Relaxed structures from a DFT study of these cases:
- a 2-atom Ni cluster on α-cristobalite SiO2(101) with 4.9 F per nm²
- a single Ni adatom on α-cristobalite SiO2(101) with 4.9 F per nm²
- a 3-atom Ni cluster on α-cristobalite SiO2(101) with 4.9 F per nm²
- a 4-atom Ni cluster on α-cristobalite SiO2(101) with 4.9 F per nm²
- a 5-atom Ni cluster on α-cristobalite SiO2(101) with 4.9 F per nm²
- a 6-atom Ni cluster on α-cristobalite SiO2(101) with 4.9 F per nm²

They can include metastable forms and reference structures, such as a clean host or a free molecule. Learned potentials proposed many of the starting structures, and made any amorphous part.

A slab (F8H8Ni5O56Si32, net moment 4 μB), relaxed in r2SCAN+rVV10 with the first 40 atoms held:
109
Lattice="12.8567 0 0 -2.0524 12.6918 0 0 0 26.7" pbc="T T F"
H 7.08 2.814 2
H 3.353 5.987 2
H -0.375 9.16 2
H 8.755 12.333 2
H 1.73 0.184 2.474
H 10.859 3.357 2.474
H 7.132 6.53 2.474
H 3.405 9.703 2.474
O 5.86 1.102 3.332
O 2.133 4.275 3.332
O 11.262 7.448 3.332
O 7.535 10.621 3.332
Si 6.589 2.542 3.355
Si 2.862 5.715 3.355
Si -0.866 8.888 3.355
Si 8.264 12.061 3.355
Si 2.254 0.294 3.843
O 9.267 0.518 3.774
Si 11.383 3.467 3.843
O 5.539 3.691 3.774
Si 7.656 6.64 3.843
O 1.812 6.864 3.774
Si 3.929 9.813 3.843
O 10.941 10.037 3.774
O 0 2.816 3.898
O 9.129 5.989 3.898
O 5.402 9.162 3.898
O 1.675 12.335 3.898
Si 5.232 0.017 4.345
O 2.383 1.84 4.29
Si 1.505 3.19 4.345
O 11.512 5.013 4.29
Si 10.634 6.363 4.345
O 7.785 8.186 4.29
Si 6.907 9.536 4.345
O 4.058 11.359 4.29
O 7.806 2.578 4.414
O 4.078 5.75 4.414
O 0.351 8.923 4.414
O 9.48 12.096 4.414
Si 9.105 1.716 4.848
Si 5.371 4.896 4.84
O 2.943 9.021 4.833
Si 10.779 11.238 4.845
O 10.407 2.674 4.865
O 6.679 5.846 4.863
Si 1.648 8.056 4.854
O -0.773 12.192 4.868
O 5.26 0.67 5.823
O 1.492 3.829 5.83
O 10.664 6.969 5.844
O 6.949 10.231 5.798
O 8.945 1.095 6.332
O 5.139 4.314 6.324
O 10.614 10.642 6.344
O 1.569 7.486 6.37
Si 0.96 3.592 7.337
O 9.239 5.328 7.332
Si 10.083 6.698 7.325
O 4.061 7.357 7.255
Si 4.798 0.643 7.362
Si 6.689 10.117 7.375
O 0.583 2.017 7.466
Si 2.571 7.92 7.588
O 2.596 9.559 7.609
O 1.815 12.056 7.627
O 3.885 1.928 7.692
O -0.289 4.516 7.719
O 9.094 7.929 7.698
O 6.277 8.623 7.746
O 0.015 10.191 7.67
O 11.121 0.75 7.805
Si 9.617 1.334 7.791
O 7.221 3.673 7.773
Si 5.85 4.518 7.76
Si -1.491 10.745 7.772
O 5.544 11.157 7.812
O 6.226 6.06 8.032
Si 1.5 10.588 8.15
O 9.661 2.891 8.152
Si 5.366 7.402 8.201
O 8.085 10.363 8.178
O 6.101 0.598 8.313
O 2.222 3.914 8.345
Si 8.685 4.151 8.283
O -1.507 12.248 8.335
Si 12.616 0.964 8.358
O 11.269 6.653 8.435
Si 9.06 9.186 8.695
Si 3.54 3.068 8.778
O 10.584 9.756 8.821
Si 5.3 12.406 8.809
O 8.702 0.578 8.886
O 4.809 4.048 8.906
Si -0.669 5.367 9.145
O 2.214 7.434 9.055
F 11 4.441 9.72
Ni 1.344 5.879 9.694
F 4.996 7.596 9.716
F 1.538 10.565 9.741
F 12.567 1.473 9.845
F 8.466 4.668 9.751
Ni -1.237 8.062 9.938
F 8.639 8.714 10.133
F 3.263 2.41 10.176
F 4.974 11.861 10.243
Ni 1.013 8.224 10.356
Ni -0.21 6.446 11.206
Ni -0.511 8.562 11.99

A slab (F8H8Ni5O56Si32, net moment 4 μB), relaxed in PBEsol with the first 40 atoms held:
109
Lattice="12.8567 0 0 -2.0524 12.6918 0 0 0 26.7" pbc="T T F"
H 7.08 2.814 2
H 3.353 5.987 2
H -0.375 9.16 2
H 8.755 12.333 2
H 1.73 0.184 2.474
H 10.859 3.357 2.474
H 7.132 6.53 2.474
H 3.405 9.703 2.474
O 5.86 1.102 3.332
O 2.133 4.275 3.332
O 11.262 7.448 3.332
O 7.535 10.621 3.332
Si 6.589 2.542 3.355
Si 2.862 5.715 3.355
Si -0.866 8.888 3.355
Si 8.264 12.061 3.355
Si 2.254 0.294 3.843
O 9.267 0.518 3.774
Si 11.383 3.467 3.843
O 5.539 3.691 3.774
Si 7.656 6.64 3.843
O 1.812 6.864 3.774
Si 3.929 9.813 3.843
O 10.941 10.037 3.774
O 0 2.816 3.898
O 9.129 5.989 3.898
O 5.402 9.162 3.898
O 1.675 12.335 3.898
Si 5.232 0.017 4.345
O 2.383 1.84 4.29
Si 1.505 3.19 4.345
O 11.512 5.013 4.29
Si 10.634 6.363 4.345
O 7.785 8.186 4.29
Si 6.907 9.536 4.345
O 4.058 11.359 4.29
O 7.806 2.578 4.414
O 4.078 5.75 4.414
O 0.351 8.923 4.414
O 9.48 12.096 4.414
Si 9.107 1.718 4.86
O 10.414 2.676 4.882
Si 5.379 4.891 4.858
O 6.686 5.849 4.882
Si 1.652 8.064 4.859
O 2.96 9.021 4.882
Si 10.78 11.233 4.865
O -0.769 12.192 4.882
O 5.277 0.671 5.832
O 1.525 3.814 5.847
O 10.666 6.987 5.843
O 6.923 10.166 5.841
O 8.908 1.131 6.358
O 5.175 4.302 6.353
O 1.45 7.486 6.359
O 10.593 10.633 6.364
Si 4.711 0.392 7.323
Si 10.112 6.722 7.34
Si 6.371 9.908 7.34
O 1.931 11.634 7.282
O 0.171 2.169 7.383
Si 0.967 3.579 7.352
O 9.361 5.288 7.363
O 5.639 8.464 7.374
O 3.647 1.539 7.737
O 9.049 7.892 7.718
O -0.05 4.771 7.752
O 5.324 11.07 7.751
Si 9.503 1.29 7.864
O 7.252 3.779 7.927
Si 5.783 4.456 7.852
O 3.53 6.953 7.927
Si 2.066 7.64 7.856
O -0.162 10.162 7.916
Si -1.634 10.833 7.856
O 10.967 0.606 7.964
O -1.499 12.404 8.191
O 9.668 2.845 8.287
O 5.945 6.01 8.282
O 2.253 9.201 8.268
Si 1.354 10.533 8.313
O 5.907 0.436 8.413
Si 12.476 1.015 8.368
O 2.189 3.602 8.415
Si 8.756 4.174 8.367
O 11.316 6.802 8.414
Si 5.035 7.341 8.369
O 7.606 9.979 8.389
Si 3.491 2.736 8.823
Si -0.23 5.959 8.846
Si 8.873 9.075 8.799
Si 5.158 12.268 8.833
O 8.509 0.53 8.884
O 4.797 3.684 8.872
O 1.08 6.9 8.894
O 10.212 10.021 8.867
F 8.784 4.734 9.842
F 5.064 7.892 9.847
F 1.541 11.205 9.762
F 12.544 1.549 9.86
F 8.65 8.499 10.246
F 3.287 2.137 10.263
F -0.444 5.344 10.279
F 4.938 11.671 10.272
Ni 10.967 10.154 10.745
Ni 0.154 10.852 11.316
Ni -1.648 12.276 11.684
Ni -0.414 8.657 11.751
Ni -1.33 10.389 12.875

A slab (F8H8Ni5O56Si32, net moment 6 μB), relaxed in rev-vdW-DF2 with the first 40 atoms held:
109
Lattice="12.8567 0 0 -2.0524 12.6918 0 0 0 26.7" pbc="T T F"
H 7.08 2.814 2
H 3.353 5.987 2
H -0.375 9.16 2
H 8.755 12.333 2
H 1.73 0.184 2.474
H 10.859 3.357 2.474
H 7.132 6.53 2.474
H 3.405 9.703 2.474
O 5.86 1.102 3.332
O 2.133 4.275 3.332
O 11.262 7.448 3.332
O 7.535 10.621 3.332
Si 6.589 2.542 3.355
Si 2.862 5.715 3.355
Si -0.866 8.888 3.355
Si 8.264 12.061 3.355
Si 2.254 0.294 3.843
O 9.267 0.518 3.774
Si 11.383 3.467 3.843
O 5.539 3.691 3.774
Si 7.656 6.64 3.843
O 1.812 6.864 3.774
Si 3.929 9.813 3.843
O 10.941 10.037 3.774
O 0 2.816 3.898
O 9.129 5.989 3.898
O 5.402 9.162 3.898
O 1.675 12.335 3.898
Si 5.232 0.017 4.345
O 2.383 1.84 4.29
Si 1.505 3.19 4.345
O 11.512 5.013 4.29
Si 10.634 6.363 4.345
O 7.785 8.186 4.29
Si 6.907 9.536 4.345
O 4.058 11.359 4.29
O 7.806 2.578 4.414
O 4.078 5.75 4.414
O 0.351 8.923 4.414
O 9.48 12.096 4.414
Si 9.104 1.715 4.865
O 10.416 2.674 4.892
Si 5.377 4.888 4.865
O 6.688 5.847 4.892
Si 1.65 8.061 4.865
O 2.962 9.019 4.891
Si 10.78 11.232 4.869
O -0.768 12.196 4.89
O 5.272 0.675 5.835
O 1.53 3.819 5.848
O 10.666 6.996 5.845
O 6.926 10.173 5.843
O 8.886 1.115 6.357
O 5.162 4.287 6.358
O 1.432 7.468 6.36
O 10.585 10.625 6.362
O 1.893 11.611 7.244
Si 4.679 0.373 7.314
O 0.188 2.12 7.349
Si 0.952 3.557 7.342
O 9.345 5.275 7.33
Si 10.083 6.725 7.335
O 5.623 8.442 7.335
Si 6.354 9.896 7.336
O 3.606 1.521 7.728
O -0.094 4.734 7.733
O 9.017 7.886 7.721
O 5.285 11.051 7.737
O 10.958 0.576 7.942
Si 9.489 1.265 7.863
O 7.245 3.755 7.935
Si 5.771 4.432 7.862
O 3.515 6.928 7.932
Si 2.048 7.621 7.862
Si -1.677 10.783 7.876
O -0.194 10.123 7.97
Si 12.47 0.985 8.35
O 9.669 2.825 8.283
Si 8.757 4.161 8.35
O 5.935 5.991 8.291
O 2.232 9.184 8.274
Si 1.332 10.526 8.312
O -1.515 12.354 8.266
O 5.867 0.411 8.421
O 2.159 3.592 8.428
O 11.283 6.78 8.429
Si 5.028 7.33 8.353
O 7.564 9.963 8.414
Si 3.462 2.713 8.826
Si -0.262 5.921 8.834
Si 8.859 9.076 8.821
Si 5.126 12.244 8.831
O 8.485 0.507 8.881
O 4.779 3.653 8.878
O 1.052 6.866 8.891
O 10.175 10.01 8.879
F 1.498 11.216 9.746
F 12.516 1.543 9.84
F 8.8 4.745 9.824
F 5.062 7.915 9.826
F 8.591 8.437 10.243
F 3.247 2.094 10.264
F -0.469 5.284 10.267
F 4.914 11.636 10.273
Ni -0.368 8.481 11.73
Ni 0.082 10.705 11.713
Ni -1.802 11.935 11.733
Ni 10.526 7.774 12.455
Ni 10.982 9.954 12.672

A slab (F8H8Ni5O56Si32, net moment 4 μB), relaxed in PBEsol with the first 40 atoms held:
109
Lattice="12.8567 0 0 -2.0524 12.6918 0 0 0 26.7" pbc="T T F"
H 7.08 2.814 2
H 3.353 5.987 2
H -0.375 9.16 2
H 8.755 12.333 2
H 1.73 0.184 2.474
H 10.859 3.357 2.474
H 7.132 6.53 2.474
H 3.405 9.703 2.474
O 5.86 1.102 3.332
O 2.133 4.275 3.332
O 11.262 7.448 3.332
O 7.535 10.621 3.332
Si 6.589 2.542 3.355
Si 2.862 5.715 3.355
Si -0.866 8.888 3.355
Si 8.264 12.061 3.355
Si 2.254 0.294 3.843
O 9.267 0.518 3.774
Si 11.383 3.467 3.843
O 5.539 3.691 3.774
Si 7.656 6.64 3.843
O 1.812 6.864 3.774
Si 3.929 9.813 3.843
O 10.941 10.037 3.774
O 0 2.816 3.898
O 9.129 5.989 3.898
O 5.402 9.162 3.898
O 1.675 12.335 3.898
Si 5.232 0.017 4.345
O 2.383 1.84 4.29
Si 1.505 3.19 4.345
O 11.512 5.013 4.29
Si 10.634 6.363 4.345
O 7.785 8.186 4.29
Si 6.907 9.536 4.345
O 4.058 11.359 4.29
O 7.806 2.578 4.414
O 4.078 5.75 4.414
O 0.351 8.923 4.414
O 9.48 12.096 4.414
Si 9.106 1.718 4.859
O 10.416 2.672 4.883
Si 5.377 4.892 4.853
O 6.685 5.847 4.885
Si 1.651 8.065 4.855
O 2.96 9.021 4.88
Si 10.782 11.237 4.857
O -0.769 12.197 4.882
O 5.29 0.659 5.835
O 10.665 6.981 5.846
O 1.577 3.763 5.872
O 6.915 10.133 5.858
O 5.135 4.307 6.345
O 1.437 7.479 6.343
O 8.901 1.124 6.353
O 10.583 10.66 6.357
Si 4.703 0.399 7.316
O 1.852 11.688 7.307
Si 0.982 3.636 7.373
O 9.366 5.355 7.432
Si 10.147 6.777 7.374
O 5.586 8.477 7.434
Si 6.359 9.899 7.362
O 0.17 2.24 7.481
O 3.659 1.586 7.688
O 0.114 4.933 7.702
O 9.089 7.969 7.711
O 5.314 11.082 7.736
O 7.28 3.816 7.811
Si 5.806 4.462 7.815
Si 2.016 7.691 7.842
Si 9.488 1.304 7.857
Si -1.674 10.856 7.855
O 10.963 0.636 7.956
O 3.466 6.958 7.951
O -0.211 10.171 7.965
O 2.262 9.263 8.186
O -1.507 12.428 8.234
O 9.633 2.852 8.285
O 5.902 6.011 8.275
Si 1.312 10.557 8.328
O 5.884 0.434 8.424
Si 12.462 1.039 8.399
Si 8.755 4.203 8.374
O 11.342 6.881 8.444
Si 4.975 7.327 8.387
O 7.571 9.972 8.433
O 2.212 3.592 8.507
Si 3.572 2.723 8.826
Si 8.906 9.136 8.815
Si 5.149 12.271 8.823
O 8.499 0.533 8.881
O 4.881 3.648 8.874
O 0.928 7.106 8.88
O 10.176 10.133 8.892
Si -0.364 5.836 9.021
F 11.25 4.644 9.527
F 1.404 11.108 9.809
F 12.495 1.492 9.917
F 8.575 4.682 9.869
F 5.005 7.813 9.9
F 3.346 2.058 10.248
F 8.71 8.519 10.254
F 4.937 11.673 10.266
Ni 1.897 4.33 10.373
Ni 1.173 6.419 10.647
Ni -0.329 4.72 11.057
Ni 3.315 5.858 11.374
Ni 1.469 5.131 12.429

A slab (F8H8Ni5O56Si32, net moment 4 μB), relaxed in rev-vdW-DF2 with the first 40 atoms held:
109
Lattice="12.8567 0 0 -2.0524 12.6918 0 0 0 26.7" pbc="T T F"
H 7.08 2.814 2
H 3.353 5.987 2
H -0.375 9.16 2
H 8.755 12.333 2
H 1.73 0.184 2.474
H 10.859 3.357 2.474
H 7.132 6.53 2.474
H 3.405 9.703 2.474
O 5.86 1.102 3.332
O 2.133 4.275 3.332
O 11.262 7.448 3.332
O 7.535 10.621 3.332
Si 6.589 2.542 3.355
Si 2.862 5.715 3.355
Si -0.866 8.888 3.355
Si 8.264 12.061 3.355
Si 2.254 0.294 3.843
O 9.267 0.518 3.774
Si 11.383 3.467 3.843
O 5.539 3.691 3.774
Si 7.656 6.64 3.843
O 1.812 6.864 3.774
Si 3.929 9.813 3.843
O 10.941 10.037 3.774
O 0 2.816 3.898
O 9.129 5.989 3.898
O 5.402 9.162 3.898
O 1.675 12.335 3.898
Si 5.232 0.017 4.345
O 2.383 1.84 4.29
Si 1.505 3.19 4.345
O 11.512 5.013 4.29
Si 10.634 6.363 4.345
O 7.785 8.186 4.29
Si 6.907 9.536 4.345
O 4.058 11.359 4.29
O 7.806 2.578 4.414
O 4.078 5.75 4.414
O 0.351 8.923 4.414
O 9.48 12.096 4.414
Si 9.104 1.715 4.865
O 10.417 2.671 4.893
Si 5.374 4.89 4.859
O 6.687 5.845 4.894
Si 1.649 8.061 4.862
O 2.961 9.021 4.889
Si 10.78 11.234 4.863
O -0.767 12.196 4.891
O 5.293 0.668 5.835
O 10.661 6.994 5.844
O 1.582 3.775 5.874
O 6.92 10.154 5.854
O 5.114 4.294 6.347
O 1.43 7.459 6.346
O 8.889 1.104 6.354
O 10.571 10.641 6.358
Si 4.685 0.382 7.305
Si 6.338 9.887 7.346
O 1.847 11.659 7.271
Si 0.977 3.633 7.374
O 9.369 5.327 7.403
Si 10.126 6.769 7.365
O 5.583 8.445 7.363
O 0.173 2.222 7.456
O 3.622 1.558 7.676
O 0.091 4.918 7.715
O 9.046 7.946 7.708
O 5.271 11.052 7.731
O 7.272 3.782 7.788
Si 5.797 4.436 7.816
Si 2.015 7.662 7.848
Si 9.48 1.273 7.862
Si -1.682 10.828 7.859
O 10.962 0.609 7.952
O 3.467 6.925 7.957
O -0.216 10.136 7.961
O 2.267 9.24 8.187
O -1.502 12.404 8.234
O 9.625 2.825 8.292
O 5.908 5.988 8.279
Si 1.312 10.536 8.311
O 5.857 0.418 8.429
Si 12.466 1.023 8.385
Si 8.748 4.181 8.355
O 11.319 6.885 8.442
Si 4.987 7.316 8.359
O 7.536 9.954 8.44
O 2.197 3.588 8.525
Si 3.549 2.698 8.817
Si 8.874 9.115 8.819
Si 5.121 12.243 8.826
O 8.485 0.493 8.878
O 4.867 3.616 8.87
O 0.928 7.079 8.891
O 10.155 10.107 8.89
Si -0.395 5.832 9.03
F 11.224 4.635 9.52
F 8.55 4.689 9.846
F 1.406 11.119 9.786
F 12.502 1.495 9.904
F 5.04 7.863 9.853
F 3.327 2.032 10.244
F 8.683 8.489 10.261
F 4.906 11.636 10.27
Ni 1.872 4.307 10.484
Ni 1.124 6.42 10.697
Ni -0.392 4.712 11.12
Ni 3.282 5.87 11.496
Ni 1.389 5.157 12.536

A slab (F8H8Ni6O56Si32, net moment 6 μB), relaxed in r2SCAN+rVV10 with the first 40 atoms held:
110
Lattice="12.8567 0 0 -2.0524 12.6918 0 0 0 26.7" pbc="T T F"
H 7.08 2.814 2
H 3.353 5.987 2
H -0.375 9.16 2
H 8.755 12.333 2
H 1.73 0.184 2.474
H 10.859 3.357 2.474
H 7.132 6.53 2.474
H 3.405 9.703 2.474
O 5.86 1.102 3.332
O 2.133 4.275 3.332
O 11.262 7.448 3.332
O 7.535 10.621 3.332
Si 6.589 2.542 3.355
Si 2.862 5.715 3.355
Si -0.866 8.888 3.355
Si 8.264 12.061 3.355
Si 2.254 0.294 3.843
O 9.267 0.518 3.774
Si 11.383 3.467 3.843
O 5.539 3.691 3.774
Si 7.656 6.64 3.843
O 1.812 6.864 3.774
Si 3.929 9.813 3.843
O 10.941 10.037 3.774
O 0 2.816 3.898
O 9.129 5.989 3.898
O 5.402 9.162 3.898
O 1.675 12.335 3.898
Si 5.232 0.017 4.345
O 2.383 1.84 4.29
Si 1.505 3.19 4.345
O 11.512 5.013 4.29
Si 10.634 6.363 4.345
O 7.785 8.186 4.29
Si 6.907 9.536 4.345
O 4.058 11.359 4.29
O 7.806 2.578 4.414
O 4.078 5.75 4.414
O 0.351 8.923 4.414
O 9.48 12.096 4.414
Si 9.105 1.72 4.841
Si 5.375 4.892 4.847
Si 10.779 11.239 4.838
O 10.408 2.676 4.867
O 6.682 5.842 4.868
Si 1.646 8.066 4.851
O 2.954 9.015 4.869
O -0.775 12.197 4.862
O 5.253 0.647 5.835
O 1.611 3.809 5.826
O 10.657 6.968 5.845
O 6.926 10.146 5.841
O 8.905 1.136 6.329
O 5.16 4.312 6.338
O 10.583 10.635 6.307
O 1.421 7.515 6.36
Si 4.66 0.418 7.318
O 0.084 2.303 7.332
Si 0.981 3.642 7.292
O 1.812 11.701 7.331
O 9.184 5.508 7.441
Si 10.08 6.869 7.352
O 5.571 8.571 7.428
Si 6.389 9.972 7.359
O 0.06 4.936 7.544
O 3.639 1.613 7.688
O 9.266 8.186 7.71
O 5.361 11.193 7.666
Si 9.478 1.377 7.82
Si 5.72 4.515 7.841
Si 2.026 7.719 7.844
Si -1.74 10.922 7.799
O 3.478 7.045 7.935
O 10.938 0.715 7.976
O 7.188 3.848 7.963
O -0.294 10.21 7.981
O -1.499 12.512 8.047
O 9.635 2.966 8.124
O 5.859 6.069 8.237
Si 12.469 1.098 8.286
Si 8.697 4.258 8.305
O 2.129 9.27 8.27
Si 1.22 10.602 8.349
O 5.851 0.45 8.406
O 2.131 3.613 8.422
O 11.287 6.727 8.421
Si 4.994 7.418 8.381
O 7.564 10.053 8.435
O 8.447 0.686 8.846
Si 3.455 2.773 8.794
Si -0.231 5.941 8.764
O 10 10.397 8.818
Si 5.154 12.345 8.772
O 4.729 3.753 8.856
O 1.019 6.994 8.927
Si 8.778 9.085 9.024
F 7.718 7.902 9.648
F 12.602 1.552 9.79
F 1.312 11.183 9.81
F 8.774 4.644 9.862
F 4.934 7.894 9.877
F -0.32 5.044 10.059
F 3.268 2.137 10.215
F 4.991 11.714 10.199
Ni 0.279 7.985 10.747
Ni 9.695 10.462 10.739
Ni 9.454 8.197 11.05
Ni 9.385 5.93 11.527
Ni -1.371 9.236 11.526
Ni 11.389 7.002 11.797

A slab (F8H8Ni6O56Si32, net moment 6 μB), relaxed in r2SCAN+rVV10 with the first 40 atoms held:
110
Lattice="12.8567 0 0 -2.0524 12.6918 0 0 0 26.7" pbc="T T F"
H 7.08 2.814 2
H 3.353 5.987 2
H -0.375 9.16 2
H 8.755 12.333 2
H 1.73 0.184 2.474
H 10.859 3.357 2.474
H 7.132 6.53 2.474
H 3.405 9.703 2.474
O 5.86 1.102 3.332
O 2.133 4.275 3.332
O 11.262 7.448 3.332
O 7.535 10.621 3.332
Si 6.589 2.542 3.355
Si 2.862 5.715 3.355
Si -0.866 8.888 3.355
Si 8.264 12.061 3.355
Si 2.254 0.294 3.843
O 9.267 0.518 3.774
Si 11.383 3.467 3.843
O 5.539 3.691 3.774
Si 7.656 6.64 3.843
O 1.812 6.864 3.774
Si 3.929 9.813 3.843
O 10.941 10.037 3.774
O 0 2.816 3.898
O 9.129 5.989 3.898
O 5.402 9.162 3.898
O 1.675 12.335 3.898
Si 5.232 0.017 4.345
O 2.383 1.84 4.29
Si 1.505 3.19 4.345
O 11.512 5.013 4.29
Si 10.634 6.363 4.345
O 7.785 8.186 4.29
Si 6.907 9.536 4.345
O 4.058 11.359 4.29
O 7.806 2.578 4.414
O 4.078 5.75 4.414
O 0.351 8.923 4.414
O 9.48 12.096 4.414
Si 9.104 1.72 4.846
Si 5.376 4.892 4.845
Si 1.649 8.065 4.844
Si 10.78 11.237 4.848
O 10.407 2.674 4.864
O 6.68 5.846 4.864
O 2.953 9.019 4.863
O -0.775 12.194 4.863
O 5.274 0.668 5.823
O 1.515 3.807 5.839
O 10.66 6.989 5.834
O 6.926 10.162 5.833
O 8.905 1.13 6.332
O 5.168 4.303 6.33
O 1.447 7.469 6.327
O 10.6 10.639 6.336
O 1.876 11.628 7.204
Si 4.678 0.369 7.29
O 0.179 2.135 7.344
Si 0.951 3.556 7.33
O 9.345 5.282 7.309
Si 10.097 6.712 7.318
O 5.624 8.446 7.315
Si 6.352 9.887 7.314
O 3.631 1.522 7.705
O -0.072 4.731 7.738
O 9.042 7.873 7.709
O 5.309 11.044 7.719
Si 9.48 1.284 7.836
Si 5.761 4.447 7.827
Si 2.044 7.635 7.821
Si -1.68 10.809 7.841
O 10.946 0.621 7.942
O 7.234 3.794 7.902
O 3.511 6.967 7.905
O -0.205 10.162 7.951
O 2.211 9.2 8.188
O -1.551 12.369 8.224
Si 12.459 1.003 8.332
O 9.627 2.837 8.253
Si 8.742 4.175 8.313
O 5.902 5.998 8.254
Si 5.018 7.339 8.318
Si 1.327 10.534 8.252
O 5.861 0.371 8.384
O 2.169 3.571 8.388
O 11.294 6.756 8.392
O 7.566 9.929 8.378
O 8.467 0.516 8.822
Si 3.472 2.716 8.784
O 4.774 3.659 8.823
Si -0.244 5.931 8.812
O 1.054 6.872 8.825
Si 8.877 9.085 8.755
O 10.166 10.028 8.82
Si 5.131 12.241 8.791
F 1.5 11.218 9.673
F 12.528 1.547 9.808
F 8.782 4.763 9.77
F 5.071 7.917 9.778
F 3.27 2.109 10.214
F -0.437 5.32 10.241
F 8.61 8.452 10.191
F 4.943 11.642 10.223
Ni 0.208 10.265 11.346
Ni 10.051 8.303 11.845
Ni -0.593 8.189 11.973
Ni 1.618 8.674 12.014
Ni -0.931 12.123 11.956
Ni 11.128 10.095 12.573

A slab (F8H8Ni6O56Si32, net moment 4 μB), relaxed in r2SCAN+rVV10 with the first 40 atoms held:
110
Lattice="12.8567 0 0 -2.0524 12.6918 0 0 0 26.7" pbc="T T F"
H 7.08 2.814 2
H 3.353 5.987 2
H -0.375 9.16 2
H 8.755 12.333 2
H 1.73 0.184 2.474
H 10.859 3.357 2.474
H 7.132 6.53 2.474
H 3.405 9.703 2.474
O 5.86 1.102 3.332
O 2.133 4.275 3.332
O 11.262 7.448 3.332
O 7.535 10.621 3.332
Si 6.589 2.542 3.355
Si 2.862 5.715 3.355
Si -0.866 8.888 3.355
Si 8.264 12.061 3.355
Si 2.254 0.294 3.843
O 9.267 0.518 3.774
Si 11.383 3.467 3.843
O 5.539 3.691 3.774
Si 7.656 6.64 3.843
O 1.812 6.864 3.774
Si 3.929 9.813 3.843
O 10.941 10.037 3.774
O 0 2.816 3.898
O 9.129 5.989 3.898
O 5.402 9.162 3.898
O 1.675 12.335 3.898
Si 5.232 0.017 4.345
O 2.383 1.84 4.29
Si 1.505 3.19 4.345
O 11.512 5.013 4.29
Si 10.634 6.363 4.345
O 7.785 8.186 4.29
Si 6.907 9.536 4.345
O 4.058 11.359 4.29
O 7.806 2.578 4.414
O 4.078 5.75 4.414
O 0.351 8.923 4.414
O 9.48 12.096 4.414
Si 9.104 1.715 4.844
Si 5.373 4.892 4.847
Si 1.649 8.065 4.845
Si 10.777 11.238 4.843
O 10.4 2.678 4.865
O 6.68 5.845 4.865
O 2.953 9.021 4.864
O -0.769 12.179 4.858
O 5.264 0.654 5.83
O 1.543 3.846 5.817
O 10.679 7.001 5.83
O 6.954 10.182 5.825
O 8.916 1.087 6.323
O 5.16 4.326 6.345
O 1.455 7.493 6.341
O 10.581 10.609 6.321
Si 4.752 0.457 7.342
Si 1.034 3.625 7.337
Si 10.149 6.801 7.337
O 5.625 8.522 7.326
Si 6.387 9.939 7.308
O 9.336 5.41 7.393
O 1.949 11.723 7.435
O 0.377 2.183 7.454
O 3.737 1.637 7.747
O 0.005 4.818 7.705
O 9.177 8.039 7.712
O 5.36 11.121 7.701
O 11.112 0.728 7.805
Si 9.632 1.319 7.758
Si 5.796 4.514 7.821
Si 2.069 7.677 7.826
Si -1.615 10.919 7.763
O 7.26 3.856 7.859
O 3.536 7.01 7.903
O -0.185 10.162 7.891
O -1.385 12.479 8.006
O 9.626 2.885 8.108
O 5.951 6.074 8.212
O 2.234 9.24 8.211
O 6.031 0.538 8.344
O 2.299 3.769 8.344
Si 8.762 4.212 8.298
Si 5.04 7.391 8.312
Si 1.316 10.551 8.335
O 11.357 6.828 8.399
O 7.59 9.99 8.386
Si 12.524 1.194 8.576
O 8.692 0.488 8.845
Si 3.534 2.851 8.793
Si -0.191 5.976 8.803
Si 8.935 9.209 8.783
Si 5.243 12.332 8.751
O 4.858 3.758 8.889
O 1.089 6.951 8.871
O 10.195 10.249 8.866
F 11.857 2.539 9.479
F 8.802 4.664 9.803
F 5.093 7.949 9.781
F 1.315 11.051 9.832
Ni 0.981 0.113 10.028
F 3.26 2.234 10.214
F -0.4 5.383 10.237
F 8.787 8.612 10.226
F 5.039 11.768 10.203
Ni 7.927 12.589 10.518
Ni 9.98 11.447 10.582
Ni 11.939 1.163 10.947
Ni -1.533 12.485 12.243
Ni 9.027 12.377 12.466
